Relaxed surfaces of NaK3Cd2Bi2O (Immm)

Miller indices refer to the conventional cell with roughly a = 4.8 Å, b = 5.1 Å, c = 21.2 Å. A slab's termination, or an adsorbate's site, needn't be the most stable one. Unless it was free, the lattice is the bulk crystal's, which may come from another functional.

A (001) slab (4 Bi, 4 Cd, 6 K, 2 Na and 2 O atoms), relaxed in r2SCAN with the first 9 atoms held:
18
Lattice="4.8106 0 0 0 5.1709 0 0 0 33.6375" pbc="T T F"
Cd 2.405 0 12.927
Cd 0 2.585 12.946
Bi 2.405 2.585 14.739
K 0 0 15.544
O 0 0 18.093
Na 2.405 0 18.093
K 0 2.585 18.093
K 0 0 20.643
Bi 2.405 2.585 21.448
K 2.405 0 7.625
Na 0 2.585 7.927
O 2.405 2.585 7.865
K 2.405 2.585 10.366
Bi 0 0 11.133
Cd 0 2.585 23.243
Cd 2.405 0 23.251
Bi 0 0 25.046
K 2.405 2.585 25.971

A (010) slab (8 Bi, 8 Cd, 12 K, 4 Na and 4 O atoms), relaxed in r2SCAN:
36
Lattice="4.8106 0 0 0 20.6268 0 0 0 23.3164" pbc="T T F"
K 2.405 7.787 7.55
K 2.405 12.84 7.55
K 0 0 7.595
Bi 2.405 3.425 7.833
Bi 2.405 17.202 7.833
Na 0 10.313 7.922
O 2.405 10.313 7.875
Cd 0 4.962 8.155
Cd 0 15.665 8.155
O 0 0 10.149
Na 2.405 0 10.109
Bi 0 7.052 10.311
Bi 0 13.575 10.311
Cd 2.405 5.154 10.384
K 2.405 10.313 10.446
Cd 2.405 15.472 10.384
K 0 2.481 10.453
K 0 18.146 10.453
K 0 0 12.87
Cd 0 5.159 12.932
K 2.405 7.832 12.863
K 2.405 12.794 12.863
Cd 0 15.468 12.932
Bi 2.405 3.261 13.005
Bi 2.405 17.365 13.005
Na 0 10.313 13.208
O 2.405 10.313 13.168
Cd 2.405 5.351 15.161
Cd 2.405 15.275 15.161
O 0 0 15.441
Na 2.405 0 15.394
Bi 0 6.888 15.483
Bi 0 13.739 15.483
K 2.405 10.313 15.721
K 0 2.527 15.767
K 0 18.1 15.767

A (011) slab (12 Bi, 12 Cd, 18 K, 6 Na and 6 O atoms), relaxed in r2SCAN:
54
Lattice="9.6212 0 0 2.4053 10.6325 0 0 0 30.6071" pbc="T T F"
K 2.393 10.388 7.784
Bi 9.62 7.831 8.753
Bi 4.812 7.864 8.772
K 9.634 3.825 9.428
K 4.797 3.859 9.42
Cd 2.409 6.542 9.59
Cd 7.212 6.534 9.577
O 9.615 1.286 9.859
Na 2.517 1.224 9.987
Na 7.108 1.261 9.995
O 4.81 1.49 10.233
K 7.23 9.671 10.855
K 2.396 9.629 11.093
Cd 4.804 6.86 11.689
Cd 9.628 6.857 11.692
Bi 2.403 4.954 12.113
Bi 7.218 4.957 12.082
K 9.623 2.091 12.637
K 4.807 2.109 12.734
Bi 4.823 9.234 13.661
Bi 9.61 9.243 13.675
Cd 2.4 7.472 14.045
Cd 7.222 7.472 14.01
K 4.812 4.983 14.798
K 9.619 4.973 14.779
O 9.617 2.496 15.226
Na 2.405 2.515 15.304
Na 7.216 2.515 15.304
O 4.814 2.534 15.381
K 9.619 0.047 15.81
K 4.813 0.056 15.828
Cd 4.816 8.19 16.562
Cd 9.615 8.19 16.597
Bi 2.393 6.428 16.946
Bi 7.227 6.419 16.932
K 9.624 2.921 17.873
K 4.808 2.939 17.97
Bi 2.408 0.076 18.494
Bi 7.213 0.073 18.525
Cd 2.412 8.802 18.918
Cd 7.209 8.805 18.915
K 4.82 6.033 19.514
K 9.607 5.991 19.752
O 9.621 3.539 20.374
Na 2.293 3.806 20.621
Na 7.324 3.768 20.612
O 4.816 3.743 20.748
Cd 4.807 9.12 21.017
Cd 9.625 9.128 21.03
K 4.797 1.204 21.179
K 9.635 1.171 21.187
Bi 2.404 7.798 21.835
Bi 7.217 7.832 21.854
K 4.823 5.274 22.823

A (013) slab (12 Bi, 12 Cd, 18 K, 6 Na and 6 O atoms), relaxed in r2SCAN:
54
Lattice="9.6212 0 0 2.4053 12.9045 0 0 0 27.9579" pbc="T T F"
K 9.632 3.99 8.01
K 9.608 8.42 8.225
K 4.823 8.477 8.199
Cd 4.785 12.068 9.303
Cd 9.645 12.094 9.301
O 9.617 6.149 9.408
Na 7.108 6.125 9.591
Na 2.515 6.17 9.6
O 4.817 6.468 9.673
Bi 2.419 2.041 9.869
Bi 7.207 2.068 9.879
Bi 2.393 10.515 9.89
Bi 7.225 10.564 9.89
Cd 4.818 0.65 11.001
Cd 9.617 0.709 11.007
K 4.805 4.329 11.124
K 9.623 4.338 11.359
K 9.615 7.886 11.715
K 4.821 7.965 11.777
K 4.8 11.437 12.628
K 9.631 11.415 12.617
Cd 2.405 2.12 12.99
Cd 7.214 2.135 13.016
Bi 2.421 5.076 13.801
Bi 7.204 5.086 13.825
O 9.622 9.277 13.919
Na 2.405 9.324 13.979
Na 7.216 9.324 13.979
O 4.81 9.371 14.038
Bi 4.822 0.658 14.133
Bi 9.605 0.668 14.157
Cd 4.813 3.608 14.942
Cd 9.621 3.623 14.968
K 4.801 7.233 15.341
K 9.632 7.211 15.33
K 9.611 10.683 16.181
K 4.817 10.762 16.242
K 2.404 1.406 16.599
K 7.222 1.414 16.834
Cd 2.41 5.034 16.951
Cd 7.208 5.094 16.957
Bi 4.819 3.676 18.079
Bi 9.608 3.703 18.089
Bi 2.417 8.133 18.068
Bi 7.207 8.084 18.068
O 9.615 12.18 18.285
Na 7.324 12.523 18.367
Na 11.917 12.478 18.358
O 4.815 12.499 18.55
Cd 4.787 6.554 18.657
Cd 9.647 6.58 18.655
K 4.824 10.228 19.733
K 9.609 10.171 19.759
K 2.394 1.754 19.948
